Relaxed structures from a DFT study of GaMe2(OiPr) adsorbed on α-cristobalite SiO2(101) with 4.9 single silanols per nm²

They can include metastable forms and reference structures, such as a clean host or a free molecule. Learned potentials proposed many of the starting structures, and made any amorphous part.

A slab (C5GaH29O65Si32), relaxed in r2SCAN+rVV10 with the first 40 atoms held:
132
Lattice="12.8567 0 0 -2.0524 12.6918 0 0 0 32" pbc="T T F"
H 7.08 2.814 5
H 3.353 5.987 5
H -0.375 9.16 5
H 8.755 12.333 5
H 1.73 0.184 5.474
H 10.859 3.357 5.474
H 7.132 6.53 5.474
H 3.405 9.703 5.474
O 5.86 1.102 6.332
O 2.133 4.275 6.332
O 11.262 7.448 6.332
O 7.535 10.621 6.332
Si 6.589 2.542 6.355
Si 2.862 5.715 6.355
Si -0.866 8.888 6.355
Si 8.264 12.061 6.355
Si 2.254 0.294 6.843
O 9.267 0.518 6.773
Si 11.383 3.467 6.843
O 5.539 3.691 6.773
Si 7.656 6.64 6.843
O 1.812 6.864 6.773
Si 3.929 9.813 6.843
O 10.941 10.037 6.773
O 0 2.816 6.898
O 9.129 5.989 6.898
O 5.402 9.162 6.898
O 1.675 12.335 6.898
Si 5.232 0.017 7.345
O 2.383 1.84 7.29
Si 1.505 3.19 7.345
O 11.512 5.013 7.29
Si 10.634 6.363 7.345
O 7.785 8.186 7.29
Si 6.907 9.536 7.345
O 4.058 11.358 7.29
O 7.806 2.577 7.414
O 4.078 5.75 7.414
O 0.351 8.923 7.414
O 9.48 12.096 7.414
Si 9.109 1.721 7.85
O 10.408 2.677 7.865
Si 5.378 4.893 7.856
O 6.681 5.848 7.862
Si 1.649 8.063 7.853
O 2.951 9.021 7.864
Si 10.776 11.236 7.851
O -0.774 12.188 7.866
O 5.218 0.63 8.838
O 1.541 3.841 8.818
O 10.666 7.008 8.821
O 6.92 10.192 8.821
O 1.462 7.465 9.341
O 10.538 10.658 9.337
O 8.946 1.148 9.355
O 5.206 4.336 9.364
O 0.173 2.128 10.24
O 9.234 5.322 10.228
O 5.493 8.503 10.222
Si 4.598 0.438 10.313
Si 0.9 3.577 10.269
Si 10.008 6.745 10.263
Si 6.279 9.915 10.268
O 1.782 11.716 10.423
O -0.161 4.75 10.607
O 8.978 7.939 10.608
O 3.612 1.661 10.662
O 5.242 11.101 10.657
Si 9.467 1.359 10.876
Si 5.694 4.548 10.896
Si 1.947 7.676 10.873
Si 11.086 10.82 10.854
O -0.308 10.164 10.972
O 10.939 0.76 11.117
O 7.165 3.926 11.132
O 3.426 7.065 11.1
O 2.07 9.236 11.241
O 9.543 2.917 11.278
O 5.822 6.113 11.282
O -1.62 12.379 11.255
O 5.837 0.505 11.365
Si 12.499 1.088 11.372
O 2.059 3.646 11.391
Si 8.712 4.298 11.377
O 11.169 6.761 11.388
Si 4.958 7.474 11.363
O 7.449 9.941 11.382
Si 1.19 10.583 11.434
Si -0.371 5.889 11.743
Si 8.763 9.069 11.749
Si 5.077 12.307 11.708
O 8.436 0.54 11.825
Si 3.372 2.792 11.809
O 0.909 6.872 11.823
O 10.044 10.05 11.831
O 4.655 3.78 11.863
O -0.121 1.76 12.837
O 8.94 4.994 12.834
O 5.141 8.204 12.814
O 1.202 11.024 12.964
H 0.796 1.747 13.149
O 3.012 2.142 13.234
H 9.846 4.956 13.17
O -0.73 5.182 13.168
H 6.037 8.176 13.178
O 8.403 8.357 13.169
O 4.766 11.652 13.204
H 8.748 7.47 13.317
H 4.73 10.687 13.273
H 6.523 2.208 13.446
H -0.319 4.331 13.352
H 1.652 11.766 13.45
H 3.571 1.445 13.685
C 6.9 1.847 14.404
H 7.989 1.812 14.359
O 4.247 0.191 14.511
H -0.3 11.959 14.603
Ga 6.127 0.123 14.867
H 1.637 0.977 15.077
H 6.613 2.579 15.163
C -0.077 12.68 15.389
C 3.459 0.013 15.715
H 3.952 10.52 15.968
H 3.544 2.097 16.249
H 5.548 11.243 16.21
C 4.476 11.449 16.202
H 1.686 11.738 16.154
H -0.639 12.401 16.281
C 3.774 1.129 16.7
H 4.826 1.13 16.998
H 4.186 11.749 17.209
H 3.178 1.02 17.608

A slab (C5GaH29O65Si32), relaxed in r2SCAN+rVV10 with the first 40 atoms held:
132
Lattice="12.8567 0 0 -2.0524 12.6918 0 0 0 32" pbc="T T F"
H 7.08 2.814 5
H 3.353 5.987 5
H -0.375 9.16 5
H 8.755 12.333 5
H 1.73 0.184 5.474
H 10.859 3.357 5.474
H 7.132 6.53 5.474
H 3.405 9.703 5.474
O 5.86 1.102 6.332
O 2.133 4.275 6.332
O 11.262 7.448 6.332
O 7.535 10.621 6.332
Si 6.589 2.542 6.355
Si 2.862 5.715 6.355
Si -0.866 8.888 6.355
Si 8.264 12.061 6.355
Si 2.254 0.294 6.843
O 9.267 0.518 6.773
Si 11.383 3.467 6.843
O 5.539 3.691 6.773
Si 7.656 6.64 6.843
O 1.812 6.864 6.773
Si 3.929 9.813 6.843
O 10.941 10.037 6.773
O 0 2.816 6.898
O 9.129 5.989 6.898
O 5.402 9.162 6.898
O 1.675 12.335 6.898
Si 5.232 0.017 7.345
O 2.383 1.84 7.29
Si 1.505 3.19 7.345
O 11.512 5.013 7.29
Si 10.634 6.363 7.345
O 7.785 8.186 7.29
Si 6.907 9.536 7.345
O 4.058 11.358 7.29
O 7.806 2.577 7.414
O 4.078 5.75 7.414
O 0.351 8.923 7.414
O 9.48 12.096 7.414
Si 9.101 1.717 7.847
Si 10.774 11.238 7.847
O 10.409 2.669 7.865
Si 5.378 4.894 7.854
O 6.682 5.845 7.866
Si 1.649 8.07 7.861
O 2.958 9.014 7.862
O -0.774 12.189 7.866
O 5.317 0.643 8.824
O 10.645 6.988 8.834
O 6.951 10.162 8.826
O 1.553 3.783 8.851
O 8.868 1.128 9.329
O 10.522 10.674 9.335
O 5.176 4.341 9.361
O 1.441 7.563 9.384
Si 4.652 0.32 10.249
O 1.841 11.588 10.176
O 0.073 2.135 10.271
Si 0.91 3.52 10.304
O 9.273 5.29 10.288
Si 10.024 6.726 10.3
O 5.54 8.467 10.259
Si 6.319 9.89 10.279
O 3.597 1.515 10.549
O 5.286 11.08 10.621
O -0.058 4.75 10.668
O 8.997 7.91 10.678
Si 9.383 1.297 10.85
Si 11.073 10.838 10.845
Si 5.686 4.509 10.89
Si 1.942 7.731 10.92
O -0.305 10.214 10.927
O 10.849 0.633 11
O 7.159 3.889 11.072
O 3.419 7.106 11.069
Si 12.366 1.058 11.335
O 9.53 2.852 11.255
Si 1.19 10.653 11.343
O -1.667 12.396 11.282
O 5.772 0.34 11.412
O 2.067 3.431 11.444
Si 8.704 4.237 11.387
O 5.75 6.05 11.359
O 11.217 6.739 11.39
Si 4.96 7.459 11.393
O 2.038 9.273 11.419
O 7.482 9.906 11.396
Si 3.438 2.625 11.704
O 8.363 0.522 11.828
O 4.66 3.657 11.824
Si -0.327 5.891 11.788
Si 8.804 9.064 11.808
O 10.085 10.049 11.842
Si 5.061 12.183 11.786
O 0.933 6.899 11.872
O 1.121 11.517 12.707
O 12.515 1.791 12.79
O 8.819 4.852 12.88
O 5.209 8.1 12.867
H 2.982 0.87 12.985
H 5.027 9.039 13.005
O 3.369 1.758 13.127
H 6.589 2.135 13.21
H 9.693 5.098 13.205
O -0.655 5.182 13.215
O 4.857 11.415 13.187
H -0.338 4.281 13.33
O 8.649 8.452 13.295
H 1.846 11.678 13.384
H 7.826 7.993 13.488
H 12.246 1.288 13.563
H 4.114 11.758 13.762
C 6.361 2.334 14.256
H 6.323 3.416 14.392
O 2.773 12.271 14.541
H 1.668 9.831 14.709
Ga 4.702 1.482 14.796
H 3.43 9.679 14.84
H 7.181 1.943 14.861
C 2.527 10.01 15.358
C 2.637 11.475 15.739
H 2.503 1.264 16.07
C 3.404 1.866 16.201
H 3.117 2.918 16.16
H 4.751 11.449 16.156
H 1.713 11.782 16.247
H 2.409 9.397 16.253
C 3.822 11.731 16.655
H 5.941 0.094 16.935
H 3.803 1.667 17.197
H 3.732 11.15 17.575

A slab (C5GaH29O65Si32), relaxed in r2SCAN+rVV10 with the first 40 atoms held:
132
Lattice="12.8567 0 0 -2.0524 12.6918 0 0 0 32" pbc="T T F"
H 7.08 2.814 5
H 3.353 5.987 5
H -0.375 9.16 5
H 8.755 12.333 5
H 1.73 0.184 5.474
H 10.859 3.357 5.474
H 7.132 6.53 5.474
H 3.405 9.703 5.474
O 5.86 1.102 6.332
O 2.133 4.275 6.332
O 11.262 7.448 6.332
O 7.535 10.621 6.332
Si 6.589 2.542 6.355
Si 2.862 5.715 6.355
Si -0.866 8.888 6.355
Si 8.264 12.061 6.355
Si 2.254 0.294 6.843
O 9.267 0.518 6.773
Si 11.383 3.467 6.843
O 5.539 3.691 6.773
Si 7.656 6.64 6.843
O 1.812 6.864 6.773
Si 3.929 9.813 6.843
O 10.941 10.037 6.773
O 0 2.816 6.898
O 9.129 5.989 6.898
O 5.402 9.162 6.898
O 1.675 12.335 6.898
Si 5.232 0.017 7.345
O 2.383 1.84 7.29
Si 1.505 3.19 7.345
O 11.512 5.013 7.29
Si 10.634 6.363 7.345
O 7.785 8.186 7.29
Si 6.907 9.536 7.345
O 4.058 11.358 7.29
O 7.806 2.577 7.414
O 4.078 5.75 7.414
O 0.351 8.923 7.414
O 9.48 12.096 7.414
Si 1.644 8.062 7.848
Si 10.784 11.24 7.849
Si 9.106 1.72 7.855
O 10.409 2.675 7.863
Si 5.377 4.892 7.856
O 6.68 5.847 7.863
O 2.953 9.012 7.867
O -0.774 12.196 7.864
O 5.271 0.648 8.829
O 1.542 3.831 8.822
O 10.644 7.012 8.825
O 6.915 10.16 8.833
O 1.372 7.476 9.325
O 8.926 1.158 9.36
O 5.194 4.319 9.356
O 10.619 10.665 9.352
O 0.122 2.121 10.214
O 9.25 5.295 10.228
Si 4.638 0.371 10.284
Si 0.888 3.548 10.262
Si 10.021 6.715 10.277
O 5.531 8.482 10.316
Si 6.278 9.91 10.293
O 1.841 11.623 10.25
O 3.59 1.552 10.63
O -0.153 4.729 10.615
O 8.975 7.885 10.688
O 5.276 11.113 10.666
Si 1.946 7.62 10.831
Si 9.42 1.347 10.893
Si 5.674 4.513 10.894
O 3.411 6.96 10.885
Si -1.718 10.864 10.874
O 10.899 0.737 11.108
O 7.155 3.907 11.114
O -0.25 10.253 11.114
O 2.099 9.174 11.245
O 9.531 2.905 11.306
O 5.781 6.066 11.311
O -1.634 12.418 11.289
O 5.796 0.41 11.409
Si 12.443 1.107 11.367
O 2.049 3.562 11.386
Si 8.695 4.283 11.376
O 11.197 6.747 11.383
Si 4.887 7.419 11.372
O 7.49 9.949 11.376
Si 1.311 10.574 11.374
Si 8.808 9.101 11.726
O 8.393 0.548 11.846
Si 3.367 2.699 11.754
O 4.642 3.688 11.832
Si -0.355 5.864 11.754
O 0.934 6.836 11.828
O 10.098 10.05 11.815
Si 5.061 12.246 11.813
O -0.199 1.818 12.82
O 8.893 5.016 12.824
O 4.768 8.02 12.841
O 1.541 11.227 12.848
H 0.703 1.771 13.168
O 3.005 2.006 13.184
H 9.793 4.984 13.178
O -0.718 5.157 13.175
O 8.545 8.476 13.245
H 2.447 11.182 13.189
O 4.731 11.599 13.248
H -0.391 4.261 13.313
H 8.517 7.512 13.33
H 8.059 11.722 13.265
H 3.429 1.165 13.386
H 5.372 8.589 13.389
H 5.273 10.901 13.692
H 9.532 11.538 14.231
C 8.443 11.466 14.251
O 5.994 9.545 14.564
H 3.332 9.276 14.689
Ga 7.859 9.712 14.866
H 8.07 12.218 14.951
H 4.697 7.171 15.148
H 3.784 10.797 15.492
C 3.796 9.71 15.578
C 5.213 9.185 15.733
H 6.241 7.295 16.007
C 5.223 7.681 15.956
H 8.558 7.584 16.12
C 8.544 8.65 16.355
H 3.199 9.427 16.446
H 9.567 8.957 16.578
H 5.67 9.674 16.605
H 4.726 7.441 16.899
H 7.948 8.781 17.259

A slab (C5GaH29O65Si32), relaxed in r2SCAN+rVV10 with the first 40 atoms held:
132
Lattice="12.8567 0 0 -2.0524 12.6918 0 0 0 32" pbc="T T F"
H 7.08 2.814 5
H 3.353 5.987 5
H -0.375 9.16 5
H 8.755 12.333 5
H 1.73 0.184 5.474
H 10.859 3.357 5.474
H 7.132 6.53 5.474
H 3.405 9.703 5.474
O 5.86 1.102 6.332
O 2.133 4.275 6.332
O 11.262 7.448 6.332
O 7.535 10.621 6.332
Si 6.589 2.542 6.355
Si 2.862 5.715 6.355
Si -0.866 8.888 6.355
Si 8.264 12.061 6.355
Si 2.254 0.294 6.843
O 9.267 0.518 6.773
Si 11.383 3.467 6.843
O 5.539 3.691 6.773
Si 7.656 6.64 6.843
O 1.812 6.864 6.773
Si 3.929 9.813 6.843
O 10.941 10.037 6.773
O 0 2.816 6.898
O 9.129 5.989 6.898
O 5.402 9.162 6.898
O 1.675 12.335 6.898
Si 5.232 0.017 7.345
O 2.383 1.84 7.29
Si 1.505 3.19 7.345
O 11.512 5.013 7.29
Si 10.634 6.363 7.345
O 7.785 8.186 7.29
Si 6.907 9.536 7.345
O 4.058 11.358 7.29
O 7.806 2.577 7.414
O 4.078 5.75 7.414
O 0.351 8.923 7.414
O 9.48 12.096 7.414
Si 9.105 1.719 7.848
Si 1.654 8.067 7.848
O 10.409 2.672 7.866
Si 5.374 4.891 7.853
O 6.68 5.843 7.864
O 2.953 9.025 7.861
Si 10.78 11.239 7.853
O -0.776 12.196 7.864
O 5.26 0.667 8.819
O 1.505 3.826 8.826
O 10.659 6.961 8.846
O 6.935 10.177 8.825
O 8.911 1.129 9.34
O 5.144 4.32 9.346
O 1.486 7.494 9.343
O 10.593 10.681 9.36
Si 4.566 0.419 10.247
O 5.522 8.473 10.23
O 1.703 11.711 10.199
O 0.037 2.216 10.291
Si 0.842 3.634 10.279
O 9.171 5.343 10.301
Si 10.005 6.731 10.305
Si 6.272 9.907 10.265
O 3.558 1.632 10.581
O -0.147 4.854 10.616
O 9.014 7.976 10.61
O 5.226 11.092 10.603
Si 9.353 1.337 10.88
Si 5.65 4.495 10.876
Si 1.962 7.738 10.873
Si 11.063 10.889 10.896
O 7.115 3.852 11.043
O 10.828 0.72 11.146
O 3.427 7.119 11.136
O 2.086 9.314 11.216
O -0.323 10.287 11.151
O 9.492 2.891 11.273
O 5.784 6.054 11.279
O -1.688 12.465 11.272
O 5.714 0.396 11.386
Si 12.361 1.129 11.355
O 2.016 3.618 11.387
Si 8.638 4.265 11.398
Si 4.982 7.451 11.378
O 7.43 9.943 11.396
Si 1.229 10.67 11.354
O 11.143 6.739 11.454
Si 3.324 2.74 11.74
Si 4.983 12.225 11.736
O 8.298 0.54 11.808
O 4.608 3.715 11.843
Si -0.333 5.952 11.815
O 0.892 7.009 11.818
Si 8.76 9.09 11.755
O 10.01 10.116 11.849
O 5.221 8.149 12.833
O 1.466 11.365 12.811
O 12.553 1.805 12.867
O 8.8 4.878 12.877
H 0.617 2.03 13.093
O 2.932 2 13.138
H 2.372 11.319 13.149
H 6.126 8.097 13.172
O 8.419 8.373 13.177
O 4.644 11.516 13.162
H 3.266 1.107 13.282
O -0.346 5.282 13.262
H 5.017 10.642 13.323
H 8.857 7.537 13.373
H 9.449 4.426 13.484
H 11.772 4.716 13.617
H 8.331 12.582 13.915
H 9.129 1.108 14.18
O 10.685 3.849 14.458
C 10.069 0.712 14.56
Ga 11.427 2.096 14.694
H 10.72 6.491 14.706
H 9.079 5.971 15.173
H 0.812 3.077 15.424
C 10.129 5.989 15.473
H 9.886 0.302 15.556
H 0.779 1.33 15.712
C 10.64 4.576 15.708
C 0.191 2.248 15.773
H 11.665 4.64 16.096
H 8.756 3.717 16.302
H 10.21 6.567 16.395
C 9.764 3.836 16.706
H -0.037 2.424 16.826
H 10.159 2.842 16.936
H 9.7 4.386 17.647

A slab (C5GaH29O65Si32), relaxed in r2SCAN+rVV10 with the first 40 atoms held:
132
Lattice="12.8567 0 0 -2.0524 12.6918 0 0 0 32" pbc="T T F"
H 7.08 2.814 5
H 3.353 5.987 5
H -0.375 9.16 5
H 8.755 12.333 5
H 1.73 0.184 5.474
H 10.859 3.357 5.474
H 7.132 6.53 5.474
H 3.405 9.703 5.474
O 5.86 1.102 6.332
O 2.133 4.275 6.332
O 11.262 7.448 6.332
O 7.535 10.621 6.332
Si 6.589 2.542 6.355
Si 2.862 5.715 6.355
Si -0.866 8.888 6.355
Si 8.264 12.061 6.355
Si 2.254 0.294 6.843
O 9.267 0.518 6.773
Si 11.383 3.467 6.843
O 5.539 3.691 6.773
Si 7.656 6.64 6.843
O 1.812 6.864 6.773
Si 3.929 9.813 6.843
O 10.941 10.037 6.773
O 0 2.816 6.898
O 9.129 5.989 6.898
O 5.402 9.162 6.898
O 1.675 12.335 6.898
Si 5.232 0.017 7.345
O 2.383 1.84 7.29
Si 1.505 3.19 7.345
O 11.512 5.013 7.29
Si 10.634 6.363 7.345
O 7.785 8.186 7.29
Si 6.907 9.536 7.345
O 4.058 11.358 7.29
O 7.806 2.577 7.414
O 4.078 5.75 7.414
O 0.351 8.923 7.414
O 9.48 12.096 7.414
Si 5.378 4.892 7.849
Si 9.106 1.72 7.853
O 10.408 2.675 7.864
O 6.679 5.848 7.863
Si 1.649 8.064 7.851
O 2.952 9.019 7.864
Si 10.782 11.237 7.853
O -0.776 12.197 7.863
O 5.246 0.67 8.817
O 1.523 3.84 8.821
O 10.662 7.014 8.818
O 6.901 10.169 8.831
O 5.195 4.298 9.339
O 1.445 7.477 9.341
O 8.926 1.16 9.364
O 10.609 10.655 9.35
O 0.062 2.191 10.239
O 9.168 5.385 10.226
Si 4.588 0.44 10.267
Si 0.847 3.608 10.261
Si 9.975 6.79 10.252
O 5.435 8.59 10.338
Si 6.252 9.986 10.298
O 1.753 11.713 10.262
O 3.571 1.653 10.597
O -0.171 4.816 10.596
O 8.967 8.005 10.577
O 5.29 11.24 10.625
Si 9.402 1.408 10.89
Si 5.66 4.551 10.868
Si 1.932 7.693 10.872
Si 11.086 10.877 10.885
O 7.128 3.933 11.146
O 3.393 7.055 11.103
O 10.863 0.788 11.17
O 9.528 2.979 11.246
O 5.792 6.122 11.19
O 2.07 9.262 11.22
O -0.298 10.286 11.154
O -1.674 12.45 11.235
O 5.756 0.483 11.379
Si 12.422 1.14 11.375
O 2.003 3.628 11.392
Si 8.67 4.343 11.365
O 11.126 6.794 11.389
Si 4.923 7.472 11.401
O 7.445 9.992 11.392
Si 1.257 10.645 11.385
Si 3.336 2.78 11.738
Si -0.404 5.941 11.741
Si 8.754 9.112 11.744
O 4.6 3.786 11.823
O 0.868 6.934 11.83
O 10.035 10.096 11.834
Si 5.029 12.335 11.796
O 8.339 0.69 11.886
O -0.176 1.802 12.843
O 8.896 5.02 12.834
O 5.056 8.013 12.919
O 1.515 11.283 12.86
H 0.74 1.773 13.157
O 2.983 2.073 13.164
H 6.353 2.426 13.247
H 9.807 4.99 13.16
O -0.77 5.229 13.161
H 5.932 8.259 13.234
O 8.435 8.377 13.159
H 2.416 11.205 13.203
O 4.752 11.633 13.21
H 8.707 7.458 13.255
H 3.482 1.288 13.41
H -0.314 4.413 13.392
H 7.927 11.415 13.396
H 10.577 2.647 13.992
H 5.313 11.924 13.999
H 10.845 0.106 14.077
C 6.503 2.264 14.314
C 8.404 11.802 14.299
H 9.248 11.156 14.546
H 5.817 1.486 14.654
Ga 8.322 1.703 14.669
H 6.267 3.199 14.824
C 10.017 2.616 14.928
H 6.443 9.975 14.945
O 6.24 12.607 15.064
H 9.845 3.638 15.267
C 7.394 11.838 15.432
H 10.634 2.093 15.661
C 6.916 10.449 15.809
H 7.752 9.823 16.125
H 7.854 12.309 16.313
H 6.184 10.499 16.616

The free adsorbate (C5GaH13O), relaxed in r2SCAN+rVV10:
20
C5GaH13O
Ga 1.412 0.097 -0.543
C 1.961 -1.411 0.566
H 3.044 -1.527 0.582
H 1.522 -2.336 0.185
H 1.608 -1.282 1.59
C 2.405 1.272 -1.724
H 2.941 0.702 -2.484
H 1.726 1.967 -2.215
H 3.148 1.843 -1.164
C -1.479 0.605 1.592
C -1.267 -0.18 0.307
C -2.561 -0.347 -0.471
O -0.334 0.5 -0.519
H -0.54 0.702 2.142
H -1.839 1.608 1.355
H -2.208 0.115 2.241
H -0.886 -1.181 0.569
H -3.311 -0.874 0.122
H -2.956 0.634 -0.743
H -2.384 -0.909 -1.389
